Relaxed surfaces of Tm3S4 (C2/m)

Miller indices refer to the conventional cell with roughly a = 12.6 Å, b = 3.8 Å, c = 6.6 Å, beta = 100.0°. A slab's termination, or an adsorbate's site, needn't be the most stable one. Unless it was free, the lattice is the bulk crystal's, which may come from another functional.

A (201) slab (16 S and 12 Tm atoms), relaxed in r2SCAN+rVV10:
28
Lattice="3.8287 0 0 1.9144 10.0541 0 0 0 30.7129" pbc="T T F"
S 1.914 8.355 7.674
S 1.914 4.777 8.386
Tm 3.828 6.735 8.375
Tm 3.828 3.159 9.332
S 1.914 1.3 9.646
Tm 1.914 9.471 10.054
S 3.828 7.691 10.745
S 3.828 3.797 11.775
Tm 1.913 1.986 12.375
S 3.828 0.115 12.723
Tm 3.829 8.35 13.33
S 1.914 6.513 13.807
Tm 3.829 4.659 14.285
S 1.915 2.857 14.841
S 3.828 9.048 15.872
Tm 1.914 7.246 16.427
S 3.829 5.392 16.906
Tm 1.915 3.555 17.383
S 3.829 1.737 17.99
Tm 3.83 9.919 18.338
S 1.915 8.108 18.938
S 1.915 4.214 19.968
Tm 3.829 2.435 20.659
S 1.915 0.551 21.067
Tm 1.915 8.746 21.381
Tm 1.915 5.17 22.338
S 3.829 7.128 22.327
S 3.829 3.55 23.039

A (001) slab (8 S and 6 Tm atoms), relaxed in r2SCAN+rVV10:
14
Lattice="3.8287 0 0 1.9144 6.3156 0 0 0 26.612" pbc="T T F"
S 1.915 1.906 7.673
Tm 3.829 3.433 8.508
S 1.915 5.222 9.215
Tm 1.915 0.642 10.014
S 3.829 2.363 10.887
Tm 1.915 4.092 11.759
S 3.829 5.833 12.416
S 1.914 3.12 14.196
Tm 3.828 4.861 14.853
S 3.829 0.275 15.725
Tm 1.914 1.996 16.598
S 3.828 3.731 17.397
Tm 1.914 5.521 18.104
S 1.914 0.731 18.939

A (31-1) slab (16 S and 12 Tm atoms), relaxed in r2SCAN+rVV10:
28
Lattice="7.6941 0 0 3.7538 7.5726 0 0 0 23.5857" pbc="T T F"
S 7.494 0.125 7.245
S 3.893 0.023 7.704
S 3.652 3.694 7.679
S 7.744 3.743 7.721
Tm 5.732 1.98 7.821
Tm 1.817 1.71 7.911
Tm 9.577 5.738 7.853
Tm 3.842 0.003 10.449
S 5.71 1.932 10.394
Tm 3.844 3.855 10.44
S 9.575 5.709 10.426
S 1.907 1.877 10.468
Tm 7.653 3.75 10.462
S 5.771 5.659 10.473
S 3.881 0.035 13.118
Tm 1.947 1.909 13.136
S 3.772 3.826 13.113
Tm 5.699 5.63 13.146
Tm 9.584 5.735 13.123
S 7.661 3.776 13.16
S 3.833 7.553 13.191
Tm 3.971 0.202 15.675
Tm 7.66 3.747 15.733
Tm 3.811 7.505 15.764
S 1.896 1.89 15.882
S 9.492 5.742 15.864
S 5.891 5.79 15.907
S 5.989 1.788 16.341

A (101) slab (16 S and 12 Tm atoms), relaxed in r2SCAN+rVV10:
28
Lattice="3.8287 0 0 0 15.4079 0 0 0 23.5085" pbc="T T F"
S 1.914 13.517 7.406
S 1.914 9.846 7.636
S 1.914 1.726 7.693
S 1.914 6.183 7.713
Tm 0 7.924 7.85
Tm 0 11.715 7.912
Tm 0 15.392 7.939
Tm 1.914 2.17 10.257
Tm 1.914 5.991 10.336
S 0 11.741 10.427
S 0 0.283 10.488
S 0 4.074 10.456
S 0 7.912 10.453
Tm 1.914 9.85 10.468
S 1.914 5.915 13.02
Tm 0 11.756 13.041
S 1.914 2.123 13.053
S 1.914 9.865 13.082
S 1.914 13.693 13.055
Tm 0 0.206 13.172
Tm 0 4.027 13.251
Tm 1.914 6.213 15.569
Tm 1.914 9.89 15.597
Tm 1.914 13.681 15.658
S 0 0.015 15.796
S 0 4.472 15.815
S 0 11.759 15.873
S 0 8.088 16.103
